Relaxed structures from a DFT study of the aqueous equilibrium [Ga(C3H4N2)(H2O)5]³⁺ + C3H4N2 ⇌ [Ga(C3H4N2)2(H2O)4]³⁺ + H2O; ligand, in any protonation state: imidazole

They can include metastable forms and fragments. Learned potentials proposed many of the starting structures.

A dissolved species (6 C, 1 Ga, 16 H, 4 N and 4 O atoms, charge +3, singlet), relaxed in B3LYP-D4 in a continuum of water:
31
pbc="F F F"
Ga 0.564 0.677 0.148
C -3.022 0.528 -1.984
C -1.656 0.548 -1.914
N -1.291 0.646 -0.58
C -2.414 0.684 0.139
N -3.469 0.615 -0.684
H -3.702 0.462 -2.828
H -0.917 0.496 -2.707
H -2.479 0.757 1.221
C 0.263 -3.465 0.506
C -0.191 -2.245 0.086
N 0.72 -1.279 0.488
C 1.703 -1.906 1.137
N 1.45 -3.221 1.162
H -0.145 -4.466 0.398
H -1.09 -1.996 -0.469
H 2.577 -1.436 1.579
O 1.417 0.49 -1.695
O -0.095 1.059 2.039
O 2.453 0.982 0.899
O 0.547 2.719 -0.138
H -4.444 0.625 -0.385
H 2.049 -3.922 1.598
H 2.08 -0.213 -1.81
H 1.79 1.296 -2.093
H 0.289 0.534 2.763
H -0.079 1.988 2.326
H 2.537 1.624 1.625
H 3.15 1.196 0.254
H 1.408 3.166 -0.214
H -0.004 3.054 -0.867

A dissolved species (6 C, 1 Ga, 16 H, 4 N and 4 O atoms, charge +3, singlet), relaxed in B3LYP-D4 in a continuum of water:
31
pbc="F F F"
Ga 0.457 0.771 -0.04
C -3.085 -1.01 -1.329
C -1.902 -1.015 -0.642
N -1.3 0.223 -0.802
C -2.105 0.96 -1.572
N -3.185 0.239 -1.902
H -3.849 -1.771 -1.46
H -1.45 -1.806 -0.052
H -1.924 1.983 -1.889
C 0.978 -2.651 2.292
C 0.518 -1.377 2.097
N 0.887 -0.972 0.824
C 1.556 -1.981 0.262
N 1.624 -3.002 1.126
H 0.904 -3.325 3.14
H -0.045 -0.732 2.763
H 1.98 -1.989 -0.737
O 2.282 1.454 0.638
O 0.252 2.655 -0.831
O -0.403 1.512 1.652
O 1.437 0.28 -1.757
H 0.139 2.112 2.194
H 0.909 2.92 -1.499
H 0.95 0.384 -2.592
H 2.62 1.051 1.456
H 2.083 -3.894 0.941
H -3.952 0.571 -2.486
H 0.188 3.39 -0.196
H -1.276 1.932 1.56
H 2.392 2.416 0.736
H 2.318 0.671 -1.893

A dissolved species (6 C, 1 Ga, 16 H, 4 N and 4 O atoms, charge +3, singlet), relaxed in B3LYP-D4 in a continuum of water:
31
pbc="F F F"
Ga 0.843 -0.048 -0.311
C -1.489 1.874 2.56
C -1.326 1.06 1.473
N 0.026 1.006 1.168
C 0.664 1.773 2.054
N -0.226 2.305 2.902
H -2.375 2.178 3.109
H -2.07 0.518 0.898
H 1.735 1.948 2.094
C -2.772 -1.291 -1.993
C -1.719 -0.422 -1.894
N -0.843 -0.909 -0.936
C -1.357 -2.048 -0.468
N -2.517 -2.299 -1.089
H -3.661 -1.282 -2.617
H -1.529 0.503 -2.426
H -0.918 -2.68 0.299
O 2.7 0.713 0.131
O 1.294 -1.599 0.932
O 1.814 -1.058 -1.824
O 0.669 1.486 -1.637
H 0.006 2.929 3.675
H -3.111 -3.109 -0.911
H 3.376 0.08 0.431
H 3.117 1.261 -0.556
H 1.479 -1.392 1.864
H 1.987 -2.215 0.638
H 1.444 -1.922 -2.075
H 2.777 -1.178 -1.75
H 0.779 2.39 -1.293
H 1.203 1.426 -2.448

A dissolved species (6 C, 1 Ga, 16 H, 4 N and 4 O atoms, charge +3, singlet), relaxed in B3LYP-D4 in a continuum of water:
31
pbc="F F F"
Ga 0.014 -0.027 0.034
C 1.374 3.571 1.664
C 0.638 2.854 0.761
N 0.847 1.504 1.005
C 1.689 1.411 2.036
N 2.019 2.641 2.451
H 1.494 4.641 1.813
H -0.012 3.199 -0.037
H 2.057 0.492 2.483
C -1 -3.344 -2.291
C -0.093 -2.477 -1.748
N -0.783 -1.544 -0.987
C -2.08 -1.845 -1.07
N -2.236 -2.925 -1.847
H -0.879 -4.205 -2.942
H 0.988 -2.451 -1.849
H -2.895 -1.309 -0.59
O -0.728 -0.737 1.805
O 0.83 0.637 -1.728
O -1.721 1.026 -0.274
O 1.714 -1.116 0.41
H -1.427 -1.415 1.786
H 1.595 -2.025 0.735
H 1.234 1.521 -1.772
H -1.755 1.579 -1.074
H -2.062 1.571 0.456
H -0.999 -0.082 2.472
H 2.649 2.847 3.226
H -3.132 -3.359 -2.069
H 0.303 0.531 -2.539
H 2.357 -1.165 -0.319

A dissolved species with 12 outer waters (6 C, 1 Ga, 40 H, 4 N and 16 O atoms, charge +3, singlet), relaxed in B3LYP-D4 in a continuum of water:
67
pbc="F F F"
Ga -1.037 -0.586 -1.004
C 0.772 2.777 0.764
C -0.091 2.189 -0.126
N -0.099 0.827 0.11
C 0.734 0.601 1.124
N 1.276 1.755 1.539
H 1.069 3.812 0.906
H -0.687 2.639 -0.913
H 0.957 -0.368 1.559
C -2.418 -3.561 -3.635
C -1.451 -2.721 -3.149
N -1.994 -1.977 -2.117
C -3.262 -2.357 -1.98
N -3.546 -3.311 -2.882
H -2.406 -4.298 -4.432
H -0.419 -2.6 -3.461
H -3.972 -1.968 -1.256
O -1.875 -1.394 0.675
O -0.225 0.169 -2.67
O -2.707 0.59 -1.106
O 0.532 -1.824 -0.893
H -1.288 -1.849 1.341
H 0.422 -2.742 -0.508
H 0.664 0.614 -2.561
H -2.693 1.459 -1.581
H -3.093 0.759 -0.206
H -2.442 -0.747 1.165
H 2.005 1.839 2.27
H -4.45 -3.768 -2.986
H -0.777 0.674 -3.337
H 1.46 -1.502 -0.733
O 3.012 -0.889 -0.587
H 3.686 -1.444 -1.008
H 3.311 -0.765 0.35
O -0.428 -2.78 2.43
H -0.954 -3.143 3.158
H 0.413 -2.436 2.84
O 5.291 3.71 2.487
H 4.859 4.525 2.182
H 5.841 3.432 1.737
O 0.208 -4.205 0.194
H -0.074 -3.853 1.073
H -0.575 -4.646 -0.17
O -1.746 1.437 -4.411
H -1.258 1.955 -5.069
H -2.189 2.099 -3.831
O -2.9 2.952 -2.431
H -3.822 3.248 -2.51
H -2.409 3.722 -2.102
O 3.77 -0.654 2.021
H 4.653 -1.023 2.18
H 3.773 0.24 2.448
O -2.043 2.623 2.721
H -1.41 2.939 2.055
H -1.488 2.287 3.443
O 2.212 1.167 -2.256
H 2.56 0.501 -1.616
H 2.134 1.987 -1.744
O -3.418 0.658 1.473
H -4.323 0.608 1.812
H -2.957 1.375 1.983
O 3.518 1.779 3.229
H 3.501 1.755 4.197
H 4.165 2.488 2.981
O 1.866 -1.944 3.55
H 1.717 -1.333 4.288
H 2.544 -1.501 2.985
